Relaxed structures from a DFT study of acetylacetone (enol) adsorbed on bare Si0.5Ge0.5(100), with buckled dimers (p(2×2))

They can include metastable forms and reference structures, such as a clean host or a free molecule. Learned potentials proposed many of the starting structures, and made any amorphous part.

A slab (C5Ge28H24O2Si28), relaxed in r2SCAN+rVV10 with the first 32 atoms held:
87
Lattice="11.0667 0 0 0 11.0667 0 0 0 31" pbc="T T F"
H 3.598 0.842 5.015
H 9.121 0.841 5.006
H 4.704 1.916 5.021
H 10.257 1.954 5.036
H 0.807 3.582 5.037
H 6.372 3.599 5.017
H 1.93 4.685 5.029
H 7.483 4.721 5.046
H 9.133 6.326 5.044
H 3.584 6.371 5
H 4.724 7.489 5.036
H 10.237 7.505 5.044
H 0.831 9.102 5.049
H 6.342 9.119 5.042
H 1.928 10.234 5.017
H 7.467 10.225 5.018
Ge 2.767 0 5.959
Ge 8.3 0 5.959
Si 0 2.767 5.959
Ge 5.533 2.767 5.959
Ge 2.767 5.533 5.959
Si 8.3 5.533 5.959
Si 0 8.3 5.959
Si 5.533 8.3 5.959
Si 1.383 1.383 7.343
Ge 6.917 1.383 7.343
Si 4.15 4.15 7.343
Ge 9.683 4.15 7.343
Si 1.383 6.917 7.343
Si 6.917 6.917 7.343
Ge 4.15 9.683 7.343
Ge 9.683 9.683 7.343
Si 2.712 2.823 8.667
Si 0.041 5.523 8.697
Ge 5.547 5.514 8.727
Ge 2.762 8.266 8.74
Si 8.252 8.317 8.684
Si 5.542 11.062 8.716
Ge 0 0.038 8.766
Ge 8.349 2.717 8.792
Ge 4.096 1.404 9.98
Ge 9.656 6.913 9.981
Si 1.346 4.137 10.123
Si 6.956 4.136 10.069
Si 1.406 9.687 10.053
Ge 4.179 6.91 10.217
Ge 6.91 9.693 10.161
Si 9.726 1.382 10.255
Si 2.739 0.02 11.349
Ge 5.532 2.769 11.413
Si 8.283 5.545 11.366
Ge 11.022 8.348 11.38
Si 0.047 2.772 11.586
Ge 2.735 5.476 11.591
Si 5.567 8.303 11.608
Ge 8.343 11.042 11.672
Si 1.498 1.355 12.848
Si 4.118 9.775 12.782
Ge 9.586 4.165 12.894
Si 7.037 6.906 12.862
Ge 1.35 6.977 12.949
Ge 6.951 1.503 13.042
Ge 4.082 4.016 13.034
Si 9.703 9.537 12.983
Si 6.197 4.869 13.646
Si 4.818 0.723 13.708
Si 10.3 6.276 13.69
Ge 2.259 8.951 14.048
Si 0.497 10.615 13.974
Ge 3.096 2.26 14.524
Ge 7.866 3.3 14.542
Ge 8.652 7.869 14.482
O 0.386 10.959 15.63
H 4.444 7.977 16.034
C 2.572 9.038 16.067
H 3.029 6.95 16.332
O 3.28 10.268 16.261
H 2.636 10.99 16.27
C 3.478 7.923 16.538
C 0.26 9.939 16.547
H 9.203 9.985 16.648
C 1.234 9.031 16.734
C 10.062 10.016 17.323
H 1.056 8.259 17.476
H 3.648 8.012 17.615
H 10.019 10.968 17.858
H 9.982 9.198 18.037

A slab (C5Ge28H24O2Si28), relaxed in r2SCAN+rVV10 with the first 32 atoms held:
87
Lattice="11.0667 0 0 0 11.0667 0 0 0 31" pbc="T T F"
H 3.598 0.842 5.015
H 9.121 0.841 5.006
H 4.704 1.916 5.021
H 10.257 1.954 5.036
H 0.807 3.582 5.037
H 6.372 3.599 5.017
H 1.93 4.685 5.029
H 7.483 4.721 5.046
H 9.133 6.326 5.044
H 3.584 6.371 5
H 4.724 7.489 5.036
H 10.237 7.505 5.044
H 0.831 9.102 5.049
H 6.342 9.119 5.042
H 1.928 10.234 5.017
H 7.467 10.225 5.018
Ge 2.767 0 5.959
Ge 8.3 0 5.959
Si 0 2.767 5.959
Ge 5.533 2.767 5.959
Ge 2.767 5.533 5.959
Si 8.3 5.533 5.959
Si 0 8.3 5.959
Si 5.533 8.3 5.959
Si 1.383 1.383 7.343
Ge 6.917 1.383 7.343
Si 4.15 4.15 7.343
Ge 9.683 4.15 7.343
Si 1.383 6.917 7.343
Si 6.917 6.917 7.343
Ge 4.15 9.683 7.343
Ge 9.683 9.683 7.343
Si 5.537 -0.001 8.721
Si 2.709 2.829 8.677
Si 0.048 5.52 8.706
Ge 5.543 5.518 8.723
Ge 2.761 8.262 8.739
Si 8.25 8.314 8.687
Ge 0.007 0.034 8.759
Ge 8.347 2.721 8.782
Ge 4.099 1.416 9.995
Ge 9.658 6.916 9.982
Si 6.961 4.147 10.054
Si 1.41 9.689 10.054
Si 9.737 1.386 10.226
Si 1.355 4.141 10.153
Ge 4.161 6.892 10.215
Ge 6.892 9.676 10.166
Si 8.316 5.513 11.35
Ge 5.551 2.787 11.414
Ge 0.022 8.301 11.388
Si 2.768 11.057 11.367
Ge 8.335 0.002 11.624
Si 0.033 2.756 11.589
Ge 2.723 5.502 11.645
Si 5.513 8.306 11.61
Si 6.955 6.83 12.786
Si 1.508 1.354 12.858
Ge 9.593 4.162 12.883
Si 9.722 9.608 12.937
Si 4.037 9.706 12.858
Ge 6.962 1.496 13.025
Ge 1.368 7.048 13.006
Ge 4.088 4.003 13.054
Si 4.84 0.671 13.643
Si 0.731 10.372 13.638
Si 6.217 4.808 13.708
Si 10.528 6.027 14.039
Ge 8.792 7.709 14.06
Ge 3.142 2.201 14.528
Ge 7.915 3.245 14.547
Ge 2.399 8.814 14.489
O 10.632 5.709 15.698
H 6.538 8.646 15.996
C 8.426 7.617 16.07
O 7.733 6.377 16.249
H 8.388 5.666 16.28
H 7.927 9.697 16.327
C 7.492 8.716 16.522
C 10.736 6.744 16.605
H 1.792 6.736 16.731
C 9.749 7.643 16.767
C 0.925 6.694 17.396
H 9.906 8.424 17.503
H 7.298 8.621 17.595
H 0.98 5.747 17.94
H 0.981 7.518 18.105

A slab (C5Ge28H24O2Si28), relaxed in r2SCAN+rVV10 with the first 32 atoms held:
87
Lattice="11.0667 0 0 0 11.0667 0 0 0 31" pbc="T T F"
H 3.598 0.842 5.015
H 9.121 0.841 5.006
H 4.704 1.916 5.021
H 10.257 1.954 5.036
H 0.807 3.582 5.037
H 6.372 3.599 5.017
H 1.93 4.685 5.029
H 7.483 4.721 5.046
H 9.133 6.326 5.044
H 3.584 6.371 5
H 4.724 7.489 5.036
H 10.237 7.505 5.044
H 0.831 9.102 5.049
H 6.342 9.119 5.042
H 1.928 10.234 5.017
H 7.467 10.225 5.018
Ge 2.767 0 5.959
Ge 8.3 0 5.959
Si 0 2.767 5.959
Ge 5.533 2.767 5.959
Ge 2.767 5.533 5.959
Si 8.3 5.533 5.959
Si 0 8.3 5.959
Si 5.533 8.3 5.959
Si 1.383 1.383 7.343
Ge 6.917 1.383 7.343
Si 4.15 4.15 7.343
Ge 9.683 4.15 7.343
Si 1.383 6.917 7.343
Si 6.917 6.917 7.343
Ge 4.15 9.683 7.343
Ge 9.683 9.683 7.343
Si 2.712 2.818 8.67
Si 0.041 5.518 8.696
Ge 5.55 5.517 8.728
Ge 2.765 8.267 8.741
Si 8.245 8.317 8.684
Si 5.535 11.063 8.717
Ge 0.003 0.041 8.765
Ge 8.353 2.719 8.792
Ge 4.088 1.396 9.992
Ge 9.649 6.907 9.97
Si 1.344 4.128 10.124
Si 6.963 4.141 10.069
Si 1.41 9.691 10.052
Ge 4.183 6.912 10.218
Ge 6.896 9.69 10.162
Si 9.732 1.385 10.255
Si 2.732 0.013 11.378
Ge 5.534 2.775 11.402
Si 8.287 5.549 11.375
Ge 11.016 8.344 11.352
Si 0.052 2.767 11.601
Ge 2.735 5.475 11.578
Si 5.56 8.304 11.629
Ge 8.337 11.044 11.652
Si 4.116 9.774 12.83
Si 1.485 1.338 12.886
Ge 9.597 4.174 12.906
Si 7.045 6.916 12.876
Ge 1.352 6.991 12.906
Si 9.683 9.524 12.945
Ge 6.968 1.514 13.026
Ge 4.091 4.024 13.023
Si 6.202 4.877 13.648
Si 4.835 0.75 13.677
Si 10.324 6.285 13.701
Si 0.442 10.58 13.978
Ge 2.23 8.943 14.07
Ge 3.121 2.261 14.523
Ge 7.87 3.303 14.54
Ge 8.664 7.884 14.49
O 0.137 10.769 15.635
H 3.246 6.828 16.115
C 2.145 8.675 16.098
O 0.931 7.945 16.3
H 0.196 8.573 16.293
H 4.241 8.272 16.382
C 1.153 10.953 16.546
C 3.277 7.807 16.596
H 0.945 2.002 16.661
C 2.11 10.026 16.735
C 1.002 1.139 17.329
H 2.88 10.249 17.467
H 3.187 7.661 17.677
H 0.065 1.104 17.892
H 1.83 1.279 18.021

A slab (C5Ge28H24O2Si28), relaxed in r2SCAN+rVV10 with the first 32 atoms held:
87
Lattice="11.0667 0 0 0 11.0667 0 0 0 31" pbc="T T F"
H 3.598 0.842 5.015
H 9.121 0.841 5.006
H 4.704 1.916 5.021
H 10.257 1.954 5.036
H 0.807 3.582 5.037
H 6.372 3.599 5.017
H 1.93 4.685 5.029
H 7.483 4.721 5.046
H 9.133 6.326 5.044
H 3.584 6.371 5
H 4.724 7.489 5.036
H 10.237 7.505 5.044
H 0.831 9.102 5.049
H 6.342 9.119 5.042
H 1.928 10.234 5.017
H 7.467 10.225 5.018
Ge 2.767 0 5.959
Ge 8.3 0 5.959
Si 0 2.767 5.959
Ge 5.533 2.767 5.959
Ge 2.767 5.533 5.959
Si 8.3 5.533 5.959
Si 0 8.3 5.959
Si 5.533 8.3 5.959
Si 1.383 1.383 7.343
Ge 6.917 1.383 7.343
Si 4.15 4.15 7.343
Ge 9.683 4.15 7.343
Si 1.383 6.917 7.343
Si 6.917 6.917 7.343
Ge 4.15 9.683 7.343
Ge 9.683 9.683 7.343
Si 2.716 2.815 8.672
Si 0.038 5.525 8.705
Ge 5.545 5.524 8.717
Ge 2.769 8.264 8.738
Si 8.237 8.325 8.691
Si 5.542 11.054 8.72
Ge 0.012 0.03 8.764
Ge 8.346 2.723 8.785
Ge 4.106 1.399 9.988
Si 6.954 4.154 10.05
Ge 9.639 6.92 9.984
Si 1.35 4.131 10.127
Si 1.431 9.693 10.058
Si 9.723 1.37 10.228
Ge 4.188 6.915 10.214
Ge 6.887 9.679 10.192
Ge 5.579 2.756 11.37
Si 8.277 5.542 11.373
Ge 11.065 8.325 11.384
Si 2.806 11.032 11.379
Si 0.019 2.764 11.565
Ge 2.723 5.502 11.578
Si 5.527 8.298 11.665
Ge 8.346 11.059 11.658
Si 1.42 1.282 12.814
Ge 4.155 4.072 12.943
Ge 9.583 4.156 12.893
Si 7.035 6.9 12.885
Si 4.05 9.714 12.899
Ge 6.926 1.506 12.982
Ge 1.413 7.033 12.99
Si 9.649 9.511 12.984
Si 0.659 10.3 13.637
Si 6.254 4.848 13.684
Si 10.364 6.255 13.664
Si 5.053 0.459 14.02
Ge 3.286 2.106 14.096
Ge 7.889 3.24 14.544
Ge 8.682 7.826 14.491
Ge 2.38 8.793 14.487
O 5.346 0.265 15.677
C 3.334 2.362 16.124
H 2.232 4.209 16.135
O 4.546 3.091 16.346
H 5.278 2.461 16.354
H 1.234 2.763 16.376
C 4.316 0.079 16.573
C 2.194 3.227 16.609
H 4.514 9.028 16.672
C 3.359 1.008 16.755
C 4.45 9.885 17.348
H 2.579 0.781 17.474
H 2.266 3.366 17.692
H 5.378 9.911 17.926
H 3.61 9.742 18.024

A slab (C5Ge28H24O2Si28), relaxed in r2SCAN+rVV10 with the first 32 atoms held:
87
Lattice="11.0667 0 0 0 11.0667 0 0 0 31" pbc="T T F"
H 3.598 0.842 5.015
H 9.121 0.841 5.006
H 4.704 1.916 5.021
H 10.257 1.954 5.036
H 0.807 3.582 5.037
H 6.372 3.599 5.017
H 1.93 4.685 5.029
H 7.483 4.721 5.046
H 9.133 6.326 5.044
H 3.584 6.371 5
H 4.724 7.489 5.036
H 10.237 7.505 5.044
H 0.831 9.102 5.049
H 6.342 9.119 5.042
H 1.928 10.234 5.017
H 7.467 10.225 5.018
Ge 2.767 0 5.959
Ge 8.3 0 5.959
Si 0 2.767 5.959
Ge 5.533 2.767 5.959
Ge 2.767 5.533 5.959
Si 8.3 5.533 5.959
Si 0 8.3 5.959
Si 5.533 8.3 5.959
Si 1.383 1.383 7.343
Ge 6.917 1.383 7.343
Si 4.15 4.15 7.343
Ge 9.683 4.15 7.343
Si 1.383 6.917 7.343
Si 6.917 6.917 7.343
Ge 4.15 9.683 7.343
Ge 9.683 9.683 7.343
Si 2.718 2.818 8.658
Si 0.044 5.521 8.7
Ge 5.555 5.503 8.732
Ge 2.752 8.28 8.734
Si 8.265 8.314 8.688
Si 5.556 11.054 8.718
Ge 11.037 0.05 8.766
Ge 8.343 2.721 8.796
Ge 4.128 1.425 9.965
Ge 9.665 6.91 9.998
Si 1.385 9.706 10.034
Si 1.338 4.113 10.112
Si 6.951 4.12 10.097
Ge 4.181 6.924 10.188
Ge 6.954 9.703 10.172
Si 9.689 1.377 10.279
Si 2.717 0.064 11.281
Si 8.287 5.541 11.382
Ge 11.029 8.37 11.403
Ge 5.581 2.706 11.45
Ge 2.76 5.456 11.531
Si 0.029 2.754 11.588
Si 5.596 8.297 11.572
Ge 8.322 11.062 11.768
Si 4.145 9.839 12.62
Si 1.524 1.378 12.838
Ge 9.543 4.105 12.921
Ge 1.304 6.854 12.911
Si 7.054 6.925 12.875
Ge 4.131 4.044 12.956
Si 9.757 9.57 13.053
Ge 6.8 1.419 13.177
Si 6.218 4.882 13.651
Si 10.237 6.223 13.709
Ge 2.267 8.921 13.712
Si 0.603 10.623 14.048
Si 4.656 0.555 14.082
Ge 3.074 2.397 14.432
Ge 8.662 7.885 14.498
Ge 7.812 3.271 14.571
H 5.456 8.519 15.323
O 4.282 10.83 15.605
C 2.369 9.425 15.922
C 3.749 9.66 15.879
C 1.185 10.428 15.964
C 4.731 8.568 16.142
H 2.079 1.119 16.156
H 4.258 7.597 16.275
H 10.844 8.802 16.31
H 2.133 8.456 16.36
O 1.482 0.544 16.667
C 0.06 9.762 16.747
H 10.248 10.406 16.759
H 5.3 8.82 17.042
H 0.387 9.598 17.779
